Relaxed structures from a DFT study of interstitial H near the interface of HfO2/SiO2 on Si(110)

They can include metastable forms and reference structures, such as a clean host or a free molecule. Learned potentials proposed many of the starting structures, and made any amorphous part.

A periodic cell (H5Hf34O130Si122, net moment 1 μB), relaxed in r2SCAN:
291
Lattice="10.8885 0 0 0 11.549 0 -0.6497 0.8591 35.8661" pbc="T T T"
Si 2.414 5.916 0.209
Si 8.023 6.011 0.304
Si 1.169 7.959 0.333
Si 6.716 7.993 0.259
Si 2.547 9.904 0.278
Si 6.735 3.995 0.351
Si 7.892 10.056 0.372
Si 6.487 0.405 0.519
Si 8.08 2.086 0.516
Si 2.582 2.176 0.456
Si 1.117 3.995 0.531
Si 1.225 0.276 0.552
Si 3.929 6.006 2.109
Si 5.312 7.941 2.188
Si 3.889 9.835 2.241
Si 5.354 4.107 2.279
Si 9.325 6.009 2.296
Si 10.709 7.948 2.289
Si 9.31 9.882 2.292
Si 5.18 0.243 2.4
Si 10.747 0.202 2.432
Si 9.424 2.137 2.41
Si 3.935 2.22 2.36
Si 10.693 4.089 2.438
Si 2.578 6.013 4.12
Si 6.633 0.215 4.248
Si 2.531 2.183 4.247
Si 6.655 4.099 4.234
Si 7.997 6.02 4.226
Si 1.182 7.919 4.211
Si 6.613 7.919 4.173
Si 2.554 9.821 4.202
Si 7.98 9.835 4.229
Si 1.236 0.216 4.287
Si 7.976 2.145 4.258
Si 1.2 4.114 4.306
Si 10.708 0.203 6.147
Si 3.914 2.149 6.148
Si 5.267 4.072 6.131
Si 3.898 5.992 6.101
Si 5.261 7.902 6.096
Si 3.917 9.827 6.132
Si 5.26 0.211 6.15
Si 9.355 2.142 6.179
Si 10.709 4.075 6.217
Si 9.348 6.001 6.151
Si 10.726 7.905 6.15
Si 9.346 9.826 6.155
Si 1.21 0.193 8.021
Si 7.965 5.98 8.044
Si 6.593 7.891 8.028
Si 6.612 0.203 8.07
Si 2.55 2.127 8.065
Si 7.979 2.124 8.1
Si 1.19 4.047 8.142
Si 6.62 4.049 8.059
Si 2.557 5.957 8.069
Si 1.211 7.899 8.065
Si 2.562 9.818 8.066
Si 7.952 9.806 8.062
Si 9.384 5.98 9.914
Si 5.226 7.869 9.948
Si 10.669 11.712 9.854
Si 3.868 2.127 10.018
Si 9.378 2.105 10.009
Si 5.285 4.013 9.999
Si 3.896 5.919 10.03
Si -0.168 7.901 9.967
Si 3.89 9.812 10.033
Si 9.323 9.801 9.975
Si 5.243 11.741 9.981
Si 10.696 4.055 10.067
Si 1.095 11.712 11.738
Si 2.338 2.148 11.845
Si 6.826 3.998 11.806
Si 8.061 5.973 11.81
Si 6.673 7.854 11.783
Si 1.218 7.846 11.872
Si 8.002 9.8 11.937
Si 6.643 11.752 11.863
Si 8.087 2.036 11.977
Si 2.52 5.919 11.977
Si 2.491 9.822 11.963
Si 1.002 4.052 12.124
Si 5.34 4.071 13.525
Si 5.123 0.413 13.615
Si 3.797 2.313 13.601
Si 5.348 7.98 13.676
Si 4.066 9.9 13.738
Si -0.15 11.685 13.691
Si 4.036 5.982 13.797
Si 9.261 5.974 13.816
Si -0.095 7.762 13.782
Si 9.467 9.665 13.828
Si 9.211 1.878 14.105
Si 10.43 3.97 14.148
O 1.22 11.813 14.671
H 5.821 0.676 14.878
H 8.276 6.19 14.916
O 6.317 8.305 14.975
O 3.253 2.749 15.143
O 5.605 3.927 15.204
O 0.823 7.8 15.192
O 3.471 5.451 15.298
O 8.733 9.321 15.284
O 8.227 1.449 15.4
O 3.818 9.694 15.375
O 0.255 4.211 15.663
Si 4.077 4.007 15.832
Si 7.252 9.204 15.921
O 6.816 10.758 16.135
Si 1.229 11.519 16.243
O 0.396 10.143 16.433
Si 7.592 0.561 16.612
Si 0.904 8.611 16.573
Si 3.42 9.901 16.899
O 0.481 1.151 16.999
O 2.667 11.34 16.956
Si -0.119 4.494 17.192
O 2.395 8.67 17.215
O 4.032 3.908 17.434
O 9.42 5.389 17.367
O 7.187 8.466 17.353
O 6.518 1.401 17.525
O 8.765 11.634 17.644
O -0.067 7.991 17.686
O 1.078 5.237 18.011
O 10.414 3.172 18.058
O 4.517 9.913 18.1
Si 0.466 1.92 18.39
Si 8.651 5.742 18.717
O 7.057 5.856 18.66
O 1.929 2.299 19.006
Si 6.512 1.787 19.1
O 8.977 7.317 19.188
Hf 6.855 7.92 19.168
Si 10.478 7.992 19.238
Hf 3.637 3.711 19.331
O 7.311 3.147 19.353
Hf 9.118 11.126 19.485
O -0.114 1.001 19.638
Si 1.258 5.547 19.611
Si 4.218 9.47 19.646
O 5.001 2.048 19.748
O 4.773 7.894 19.666
O 2.847 5.587 19.858
O 7.704 9.608 19.893
O 7.252 0.599 19.975
O 0.587 6.982 20.006
O 10.373 9.433 19.975
O 9.005 4.972 20.104
O 2.718 9.777 20.121
O 0.593 4.37 20.497
O 5.021 4.754 20.503
Hf 7.002 4.539 20.726
O 5.207 10.115 20.754
Hf 1.613 1.457 21.048
O 6.693 6.701 21.026
O 2.988 2.951 21.135
Hf 4.483 6.618 21.389
O 9.031 11.281 21.537
Hf 6.906 10.743 21.592
O 3.178 12.021 21.773
Hf 4.596 2.095 21.938
Hf 10.102 4.653 21.93
O 3.091 7.952 22.029
O 0.723 11.195 21.985
O 6.392 3.051 22.071
O 9.539 7.426 22.099
Hf 2.481 9.989 22.121
Hf 9.984 9.415 22.222
O 8.077 5.01 22.546
O 7.793 9.197 22.613
O 5.664 12.011 22.62
O 9.442 2.86 22.684
O 1.01 2.162 22.806
O 3.399 5.564 22.794
Hf 7.728 7.106 22.818
O 0.94 8.771 22.936
O 0.517 5.543 23.015
O 5.599 7.381 23.109
Hf 10.137 0.866 23.204
Hf 1.784 6.976 23.446
O 3.77 2.877 23.712
O 3.778 10.02 23.745
Hf 7.585 2.902 23.75
O 8.234 0.958 23.894
O 9.802 10.483 23.889
O 5.994 4.673 24.458
Hf 4.025 4.814 24.51
Hf 4.958 11.68 24.547
Hf 4.866 8.492 24.596
O 6.275 10.128 24.618
Hf 1.909 2.294 24.698
O 6.063 1.867 24.823
O 8.345 6.714 24.773
O 3.317 7.112 24.853
O 0.191 1.146 24.993
O 3.119 0.771 25.238
O 2.089 4.274 25.257
O 0.675 6.821 25.378
Hf 8.27 10.558 25.37
O 7.976 3.51 25.654
Hf 7.156 5.435 26.017
O 5.878 7.082 25.991
O 9.701 9.237 26.007
Hf 9.79 7.36 26.134
O 8.869 12.041 26.469
O 3.919 5.4 26.637
O 4.504 9.238 26.574
O 5.223 11.797 26.614
Hf 6.48 2.308 26.756
Hf 1.781 5.694 26.768
O 1.616 2.058 26.854
Hf -0.116 12.07 27.017
O 7.37 9.871 27.062
O 4.433 2.545 27.237
Hf 3.25 0.792 27.388
O 6.276 4.235 27.433
O 8.572 6.154 27.362
Hf 4.47 7.351 27.434
O 1.741 10.836 27.357
O 0.15 4.719 27.582
O 2.445 7.543 27.599
Hf 5.719 10.229 27.892
O -0.153 7.462 28.019
Hf 1.144 9.048 28.27
O -0.434 1.785 28.435
Hf 4.419 4.201 28.408
O 6.856 1.449 28.487
O 2.471 4.578 28.464
O -0.478 10.484 28.485
Hf 1.06 3.054 28.617
O 5.342 8.524 28.903
Hf 9.772 5.693 28.963
O 4.96 6.075 28.996
O 4.276 11.447 29.012
O 2.599 1.844 29.285
O 8.275 4.633 29.759
O 8.097 11.213 29.808
Si 9.612 10.674 29.882
Si 7.333 1.089 29.979
O 1.836 9 30.058
O 0.201 4.199 30.175
O 4.703 3.3 30.299
O 9.558 9.226 30.523
Hf 4.11 1.158 30.573
O 8.358 2.173 30.587
Hf 5.464 7.245 30.579
O 9.819 6.718 30.674
O 7.351 7.668 30.813
O -0.374 11.682 30.807
O 6.034 0.9 30.913
Si 8.172 3.708 31.066
Si 8.892 7.926 31.21
O 4.097 8.404 31.349
Si 2.504 8.496 31.464
Si 5.214 4.051 31.706
O 4.947 5.618 31.664
Si 0.045 4.022 31.764
O 6.803 3.83 31.895
O 1.885 7.055 31.876
O 0.557 2.364 32.079
O 9.385 4.029 32.139
O 3.231 11.878 32.135
Si -0.255 0.792 32.243
H 1.309 2.379 32.705
O 1.139 4.736 32.68
O 2.12 9.502 32.657
O 4.392 3.147 32.794
O 8.892 8.271 32.787
O 9.229 1.063 32.933
Si 1.345 6.297 33.191
Si 2.336 11.006 33.173
O 0.842 11.662 33.157
O -0.149 6.7 33.597
Si 9.582 7.693 34.113
Si 4.329 3.086 34.44
Si 8.952 1.184 34.545
O 2.309 6.504 34.477
O 2.79 10.967 34.722
O 2.754 3.057 34.844
O 8.132 2.529 34.903
O 5.064 4.443 34.948
O 8.488 6.856 34.943
H 5.164 8.829 34.931
O 5.018 1.721 34.982
O -0.617 8.878 34.968
O 8.221 11.353 34.953
O -0.462 1.349 35.15
H -0.461 4.69 35.239

A periodic cell (H5Hf34O130Si122, charge -1), relaxed in r2SCAN:
291
Lattice="10.8885 0 0 0 11.549 0 -0.6497 0.8591 35.8661" pbc="T T T"
Si 2.387 5.837 0.147
Si 2.53 9.841 0.231
Si 8.023 5.999 0.256
Si 1.163 7.894 0.306
Si 6.7 7.964 0.269
Si 2.596 2.124 0.434
Si 6.772 3.96 0.367
Si 7.89 10.021 0.372
Si 1.235 0.215 0.54
Si 8.106 2.038 0.528
Si 1.103 3.921 0.522
Si 6.497 0.371 0.552
Si 3.916 5.951 2.072
Si 5.293 7.896 2.186
Si 3.876 9.791 2.214
Si 5.356 4.065 2.285
Si 9.338 5.969 2.259
Si 10.724 7.902 2.283
Si 9.331 9.84 2.284
Si 5.17 0.196 2.416
Si 10.772 0.161 2.441
Si 9.442 2.089 2.423
Si 3.928 2.175 2.361
Si 10.701 4.045 2.439
Si 2.591 5.978 4.112
Si 6.659 4.065 4.236
Si 8.009 5.987 4.2
Si 1.188 7.883 4.209
Si 6.614 7.883 4.16
Si 2.566 9.786 4.196
Si 7.991 9.799 4.221
Si 1.247 0.179 4.3
Si 6.636 0.177 4.252
Si 7.984 2.111 4.259
Si 2.544 2.153 4.258
Si 1.206 4.082 4.304
Si 5.285 4.058 6.142
Si 3.912 5.973 6.095
Si 9.357 5.984 6.136
Si 5.28 7.885 6.098
Si 3.933 9.807 6.127
Si 5.278 0.194 6.159
Si 10.722 0.188 6.158
Si 3.932 2.131 6.154
Si 9.365 2.124 6.18
Si 10.721 4.063 6.218
Si 10.741 7.888 6.152
Si 9.357 9.805 6.152
Si 7.988 5.982 8.045
Si 6.608 7.887 8.032
Si 1.225 11.739 8.031
Si 6.629 0.201 8.079
Si 2.574 2.128 8.075
Si 8 2.128 8.109
Si 1.208 4.047 8.141
Si 6.636 4.049 8.069
Si 2.579 5.961 8.07
Si 1.227 7.9 8.067
Si 2.585 9.819 8.07
Si 7.974 9.806 8.073
Si 9.412 5.996 9.912
Si 10.695 11.727 9.871
Si 3.892 2.137 10.028
Si 9.403 2.122 10.019
Si 5.311 4.027 10.015
Si 3.916 5.93 10.037
Si -0.14 7.918 9.976
Si 5.247 7.885 9.956
Si 3.909 9.826 10.04
Si 9.347 9.816 9.986
Si 5.27 11.753 9.998
Si -0.162 4.072 10.074
Si 6.856 4.021 11.818
Si 8.091 5.997 11.81
Si 6.702 7.876 11.782
Si 1.117 11.733 11.756
Si 2.361 2.171 11.853
Si 1.242 7.869 11.883
Si 6.668 11.772 11.88
Si 8.114 2.057 11.991
Si 2.545 5.942 11.993
Si 2.518 9.846 11.979
Si 8.032 9.823 11.955
Si 1.025 4.074 12.133
Si 5.368 4.098 13.537
Si 5.144 0.441 13.629
Si 3.823 2.344 13.602
Si 5.384 8.008 13.681
Si -0.126 11.714 13.713
Si 4.068 6.009 13.808
Si 9.284 6.003 13.818
Si -0.068 7.788 13.797
Si 4.095 9.922 13.758
Si 9.494 9.69 13.856
Si 9.227 1.9 14.125
Si 10.444 3.996 14.163
O 1.249 11.851 14.67
H 5.834 0.712 14.892
H 8.287 6.222 14.904
O 6.373 8.338 14.947
O 3.271 2.786 15.127
O 5.623 3.948 15.205
O 0.853 7.816 15.192
O 3.501 5.477 15.296
O 8.768 9.33 15.299
O 8.233 1.482 15.396
O 3.86 9.693 15.383
O 0.262 4.236 15.66
Si 4.096 4.03 15.855
Si 7.28 9.227 15.944
O 6.852 10.789 16.102
Si 1.261 11.545 16.249
O 0.432 10.162 16.398
Si 7.618 0.584 16.632
Si 0.924 8.63 16.583
Si 3.451 9.913 16.913
O 2.709 11.357 16.93
O 0.518 1.174 16.998
Si -0.127 4.51 17.2
O 2.417 8.686 17.208
O 9.405 5.395 17.341
O 4.043 3.918 17.438
O 7.183 8.481 17.351
O 6.531 1.414 17.524
O 8.803 11.657 17.627
O -0.058 8.019 17.678
O 10.418 3.174 18.035
O 1.064 5.269 17.991
O 4.541 9.928 18.105
Si 0.487 1.939 18.403
O 7.052 5.897 18.625
Si 8.641 5.766 18.7
O 1.944 2.327 19.005
Si 6.518 1.811 19.11
O 8.986 7.338 19.163
Hf 6.853 7.945 19.198
Si 10.484 8.009 19.24
O 7.31 3.18 19.322
Hf 3.663 3.722 19.367
Hf 9.131 11.139 19.495
O -0.096 1.013 19.631
Si 1.259 5.551 19.601
O 5.011 2.062 19.748
O 4.776 7.908 19.663
Si 4.238 9.487 19.665
O 2.843 5.582 19.832
O 7.728 9.638 19.853
O 7.273 0.625 19.965
O 0.598 6.994 19.987
O 10.394 9.454 19.959
O 9.004 4.993 20.075
O 2.746 9.821 20.128
O 0.583 4.373 20.467
O 5.033 4.797 20.5
Hf 7.007 4.558 20.723
O 5.256 10.122 20.741
O 6.72 6.729 21.004
Hf 1.622 1.467 21.081
O 3.007 2.965 21.142
Hf 4.505 6.653 21.443
O 9.048 11.301 21.524
Hf 6.93 10.777 21.613
O 3.191 12.038 21.791
Hf 10.11 4.681 21.922
Hf 4.599 2.12 22.009
O 6.403 3.07 22.043
O 3.092 7.972 22.002
O 0.734 11.2 21.989
O 9.571 7.444 22.089
Hf 10.012 9.442 22.238
Hf 2.507 10.004 22.153
O 8.086 5.036 22.523
O 7.809 9.204 22.552
O 5.673 12.015 22.614
O 9.468 2.894 22.668
O 1.027 2.167 22.824
O 3.421 5.585 22.804
Hf 7.752 7.135 22.813
O 0.546 5.55 22.986
O 0.964 8.792 22.957
O 5.623 7.42 23.099
Hf 10.145 0.89 23.236
Hf 1.8 6.986 23.463
O 3.768 2.909 23.725
Hf 7.596 2.939 23.741
O 3.817 10.021 23.749
O 8.247 1.006 23.875
O 9.774 10.492 23.887
O 6 4.709 24.433
Hf 4.031 4.84 24.554
Hf 4.912 8.506 24.645
O 6.329 10.13 24.609
Hf 5.009 11.69 24.581
O 8.35 6.764 24.746
O 6.066 1.901 24.755
Hf 1.915 2.297 24.76
O 3.353 7.148 24.825
O 0.19 1.141 25.002
O 3.153 0.763 25.217
O 2.087 4.296 25.264
O 0.7 6.824 25.351
Hf 8.289 10.552 25.461
O 7.983 3.542 25.631
Hf 7.166 5.46 26.02
O 5.883 7.101 26.007
O 9.747 9.244 26.022
Hf 9.818 7.358 26.115
O 8.875 12.074 26.501
O 3.901 5.441 26.639
O 4.535 9.26 26.61
O 5.346 11.832 26.618
Hf 6.465 2.351 26.724
O 1.582 2.06 26.849
Hf 1.766 5.69 26.814
O 4.419 2.605 27.059
O 7.378 9.839 27.093
Hf -0.088 12.097 27.07
O 8.611 6.146 27.316
Hf 3.298 0.797 27.387
O 6.245 4.297 27.389
O 1.711 10.857 27.371
Hf 4.471 7.348 27.477
O 0.172 4.662 27.573
O 2.459 7.578 27.611
O -0.101 7.415 27.97
Hf 5.726 10.225 27.973
Hf 1.105 9.066 28.263
Hf 4.412 4.142 28.414
O 6.758 1.744 28.549
O -0.371 1.758 28.537
O 2.482 4.594 28.476
O 10.337 10.455 28.475
Hf 1.095 3.059 28.735
Hf 9.8 5.671 28.97
O 4.895 6.049 29.028
O 5.368 8.5 28.96
O 4.264 11.417 28.962
O 2.747 1.881 29.064
O 7.94 11.351 29.614
O 8.29 4.612 29.685
Si 9.383 10.63 29.79
Si 7.209 1.215 30.001
O 0.226 4.355 30.149
O 1.66 8.959 30.093
O 8.974 9.162 30.238
O 4.786 3.355 30.276
O 9.727 6.779 30.615
Hf 3.97 1.194 30.666
O 8.281 2.212 30.672
Hf 5.306 7.194 30.656
O 10.299 11.388 30.882
O 5.951 0.977 30.96
Si 8.167 3.781 31.061
O 7.174 7.448 31.13
Si 8.721 7.893 31.18
H 2.713 2.372 31.384
O 3.92 8.374 31.368
Si 2.326 8.436 31.492
O 0.259 2.266 31.6
Si 0.035 3.863 31.703
Si 5.203 4.074 31.7
O 4.739 5.601 31.743
O 6.809 4.054 31.872
O 1.759 6.957 31.858
Si -0.292 0.831 32.102
O 9.381 4.133 32.099
O 3.325 11.505 32.078
O 1.068 4.595 32.712
O 9.028 8.371 32.705
O 1.877 9.387 32.718
O 4.572 3.096 32.848
O 9.227 1.031 32.942
O 0.844 11.742 33.048
Si 2.238 10.925 33.098
Si 1.268 6.148 33.154
O -0.186 6.62 33.666
Si 9.577 7.694 34.042
Si 4.38 3.056 34.444
O 2.262 6.389 34.447
Si 8.95 1.122 34.51
O 2.709 10.891 34.675
O 8.396 6.915 34.837
O 8.132 2.466 34.933
O 2.823 3.061 34.9
H 5.146 8.808 34.946
O 8.185 11.303 34.95
O 5.03 1.685 35.043
O 5.094 4.415 35.005
O 10.237 8.833 34.995
O -0.507 1.255 35.215
H -0.516 4.607 35.27

A periodic cell (H5Hf34O130Si122, charge -1), relaxed in r2SCAN:
291
Lattice="10.8885 0 0 0 11.549 0 -0.6497 0.8591 35.8661" pbc="T T T"
Si 2.427 5.874 0.103
Si 8.051 5.991 0.222
Si 6.722 7.957 0.211
Si 2.577 9.875 0.248
Si 7.9 10.03 0.237
Si 6.791 3.945 0.291
Si 1.207 7.921 0.288
Si 8.149 2.03 0.441
Si 2.542 2.135 0.399
Si 1.221 0.199 0.527
Si 6.518 0.377 0.476
Si 1.106 3.973 0.468
Si 3.943 5.956 2.034
Si 5.33 7.895 2.149
Si 5.367 4.052 2.221
Si 9.348 5.985 2.236
Si 10.736 7.925 2.245
Si 3.924 9.796 2.205
Si 9.337 9.862 2.191
Si 3.913 2.173 2.314
Si 5.199 0.217 2.36
Si 10.771 0.181 2.425
Si 9.447 2.111 2.373
Si 10.716 4.067 2.398
Si 2.606 5.985 4.074
Si 6.633 7.891 4.131
Si 6.65 0.192 4.208
Si 7.999 2.124 4.221
Si 2.555 2.158 4.232
Si 6.662 4.068 4.189
Si 8.018 5.991 4.175
Si 1.201 7.893 4.175
Si 2.584 9.796 4.171
Si 8.007 9.812 4.151
Si 1.256 0.186 4.277
Si 1.217 4.09 4.269
Si 5.292 0.2 6.122
Si 10.732 0.192 6.136
Si 3.941 2.136 6.128
Si 9.376 2.13 6.149
Si 5.295 4.064 6.107
Si 3.921 5.981 6.065
Si 9.367 5.986 6.112
Si 5.292 7.892 6.069
Si 10.751 7.894 6.12
Si 3.943 9.814 6.107
Si 9.365 9.811 6.102
Si 10.735 4.068 6.189
Si 1.23 0.192 8.014
Si 6.638 0.204 8.048
Si 6.643 4.052 8.042
Si 2.587 5.965 8.045
Si 7.998 5.984 8.023
Si 1.231 7.903 8.043
Si 6.615 7.89 8.009
Si 7.985 9.808 8.035
Si 2.581 2.13 8.052
Si 8.01 2.131 8.083
Si 1.216 4.05 8.118
Si 2.592 9.822 8.051
Si 9.417 5.995 9.896
Si 5.254 7.886 9.938
Si 10.702 11.728 9.859
Si 3.896 2.137 10.008
Si 9.406 2.122 10.002
Si 5.315 4.027 9.992
Si 3.919 5.932 10.018
Si -0.132 7.918 9.958
Si 3.913 9.826 10.024
Si 9.352 9.815 9.96
Si 5.276 11.752 9.969
Si -0.155 4.071 10.056
Si 2.368 2.168 11.841
Si 6.854 4.019 11.806
Si 8.093 5.994 11.794
Si 6.703 7.874 11.772
Si 1.12 11.731 11.75
Si 1.244 7.869 11.874
Si 8.036 9.82 11.934
Si 6.67 11.768 11.855
Si 8.114 2.055 11.978
Si 2.549 5.941 11.98
Si 2.525 9.845 11.971
Si 1.028 4.07 12.123
Si 5.369 4.093 13.533
Si 5.152 0.435 13.612
Si 3.826 2.337 13.596
Si 5.386 8.001 13.677
Si -0.129 11.711 13.708
Si 4.068 6.002 13.803
Si 9.282 5.997 13.804
Si -0.072 7.783 13.79
Si 9.49 9.686 13.847
Si 4.101 9.918 13.757
Si 9.22 1.893 14.122
Si 10.44 3.989 14.16
O 1.238 11.854 14.676
H 5.869 0.711 14.858
H 8.284 6.218 14.889
O 6.37 8.328 14.95
O 3.272 2.778 15.122
O 5.62 3.944 15.204
O 0.839 7.801 15.193
O 3.497 5.469 15.291
O 8.757 9.329 15.29
O 8.237 1.472 15.405
O 3.867 9.695 15.385
O 0.244 4.226 15.666
Si 4.093 4.023 15.854
Si 7.274 9.222 15.945
O 6.843 10.784 16.106
Si 1.25 11.535 16.252
O 0.425 10.149 16.391
Si 7.613 0.576 16.64
Si 0.916 8.617 16.582
Si 3.445 9.904 16.913
O 2.698 11.346 16.932
O 0.505 1.153 17.018
Si -0.146 4.495 17.207
O 2.412 8.675 17.199
O 4.03 3.909 17.44
O 9.386 5.38 17.352
O 7.176 8.483 17.357
O 6.527 1.406 17.534
O 8.791 11.641 17.642
O -0.061 8.015 17.688
O 10.4 3.157 18.041
O 1.044 5.25 18.004
O 4.525 9.917 18.115
Si 0.47 1.925 18.417
O 7.034 5.89 18.632
Si 8.623 5.756 18.709
O 1.927 2.318 19.02
Si 6.502 1.799 19.122
O 8.971 7.33 19.164
Hf 6.836 7.936 19.204
Si 10.471 7.997 19.248
O 7.292 3.17 19.339
Hf 3.649 3.7 19.371
Hf 9.115 11.125 19.511
Si 1.238 5.531 19.615
O -0.114 1.004 19.65
O 4.757 7.899 19.678
Si 4.221 9.479 19.676
O 4.994 2.048 19.757
O 2.822 5.561 19.847
O 7.713 9.623 19.878
O 7.258 0.614 19.98
O 0.576 6.975 19.997
O 10.378 9.439 19.974
O 8.981 4.988 20.089
O 2.728 9.806 20.143
O 0.558 4.355 20.484
O 5.011 4.786 20.507
Hf 6.983 4.55 20.735
O 5.24 10.118 20.75
O 6.701 6.721 21.013
Hf 1.599 1.462 21.106
O 2.993 2.953 21.157
Hf 4.474 6.636 21.451
O 9.033 11.29 21.541
Hf 6.91 10.773 21.629
O 3.166 12.025 21.81
Hf 10.084 4.677 21.934
Hf 4.57 2.106 22.041
O 3.068 7.958 22.026
O 0.713 11.184 22.005
O 6.373 3.058 22.058
O 9.543 7.436 22.096
Hf 2.482 9.99 22.166
Hf 9.993 9.431 22.254
O 8.056 5.024 22.538
O 7.788 9.204 22.589
O 5.643 11.993 22.642
O 9.45 2.892 22.688
O 3.39 5.57 22.825
Hf 7.729 7.126 22.826
O 1.012 2.145 22.857
O 0.521 5.543 23
O 0.939 8.776 22.983
O 5.6 7.406 23.102
Hf 10.122 0.884 23.256
Hf 1.771 6.971 23.498
O 3.729 2.892 23.756
Hf 7.568 2.929 23.751
O 3.788 10.012 23.769
O 8.215 1.003 23.868
O 9.766 10.488 23.907
O 5.95 4.69 24.455
Hf 3.989 4.83 24.579
Hf 4.882 8.483 24.643
Hf 4.979 11.668 24.614
O 6.298 10.11 24.652
O 6.026 1.886 24.774
Hf 1.889 2.273 24.816
O 8.326 6.747 24.758
O 3.342 7.127 24.843
O 0.165 1.143 25.031
O 3.137 0.754 25.284
O 2.044 4.255 25.315
O 0.683 6.756 25.391
Hf 8.283 10.493 25.469
O 7.94 3.526 25.648
Hf 7.151 5.455 26.04
O 5.843 7.075 26.016
O 9.736 9.191 26.025
Hf 9.802 7.304 26.156
O 8.878 12.008 26.485
O 4.485 9.234 26.612
Hf 6.413 2.365 26.732
O 3.835 5.399 26.686
O 5.309 11.819 26.657
O 1.579 2.002 26.94
Hf 1.678 5.593 26.899
O 7.373 9.791 27.122
Hf -0.093 12.067 27.075
O 4.371 2.568 27.171
O 8.585 6.112 27.333
O 6.182 4.3 27.386
O 1.741 10.818 27.376
Hf 3.232 0.804 27.454
Hf 4.423 7.313 27.474
O 2.423 7.509 27.628
O 0.101 4.601 27.676
Hf 5.706 10.181 27.931
O -0.11 7.374 28.002
Hf 1.124 9.034 28.25
Hf 4.354 4.166 28.433
O -0.466 1.728 28.505
O 6.803 1.785 28.537
O 2.411 4.472 28.541
O -0.512 10.401 28.473
O 5.338 8.479 28.95
Hf 0.939 3.012 28.998
O 4.337 11.435 29.032
Hf 9.777 5.664 29.084
O 4.84 6.05 29.054
O 2.649 1.79 29.306
O 8.111 11.452 29.569
O 8.144 4.754 29.762
Si 9.473 10.633 29.809
Si 7.351 1.271 29.954
O 1.8 9.08 30.039
O 4.687 3.308 30.314
O 0.092 4.393 30.258
O 8.92 9.227 30.287
Hf 4.168 1.157 30.6
O 8.349 2.318 30.635
O 9.737 6.865 30.652
Hf 5.311 7.223 30.662
O 6.096 0.95 30.916
O -0.436 11.325 30.891
Si 8.145 3.863 31.106
O 0.398 2.26 31.194
O 7.162 7.478 31.157
Si 8.706 7.942 31.216
O 4.028 8.502 31.403
Si 2.429 8.613 31.471
Si 5.155 4.076 31.714
O 4.733 5.61 31.731
O 6.744 3.961 31.916
O 1.819 7.178 31.851
Si -0.163 0.919 31.988
Si 0.033 3.779 32.001
O 9.329 4.225 32.133
O 3.427 11.793 32.161
O 1.281 4.769 32.492
O 1.978 9.623 32.642
O 9.003 8.404 32.745
O 9.344 1.095 32.83
O 4.399 3.09 32.788
O 0.973 11.985 33.023
Si 1.353 6.256 33.076
Si 2.326 11.121 33.124
H 0.04 3.049 33.325
O -0.125 6.657 33.607
Si 9.628 7.7 34.034
Si 8.983 1.101 34.394
Si 4.345 3.056 34.409
O 2.32 6.484 34.405
O 2.759 11 34.697
O 8.09 11.323 34.744
O 8.226 2.467 34.87
O 2.806 3.066 34.892
O 5.113 4.405 34.914
O 8.481 6.891 34.851
H 5.143 8.775 34.907
O 5.034 1.693 34.972
O -0.599 8.855 34.969
O -0.548 1.002 35.224
H -0.521 4.671 35.224
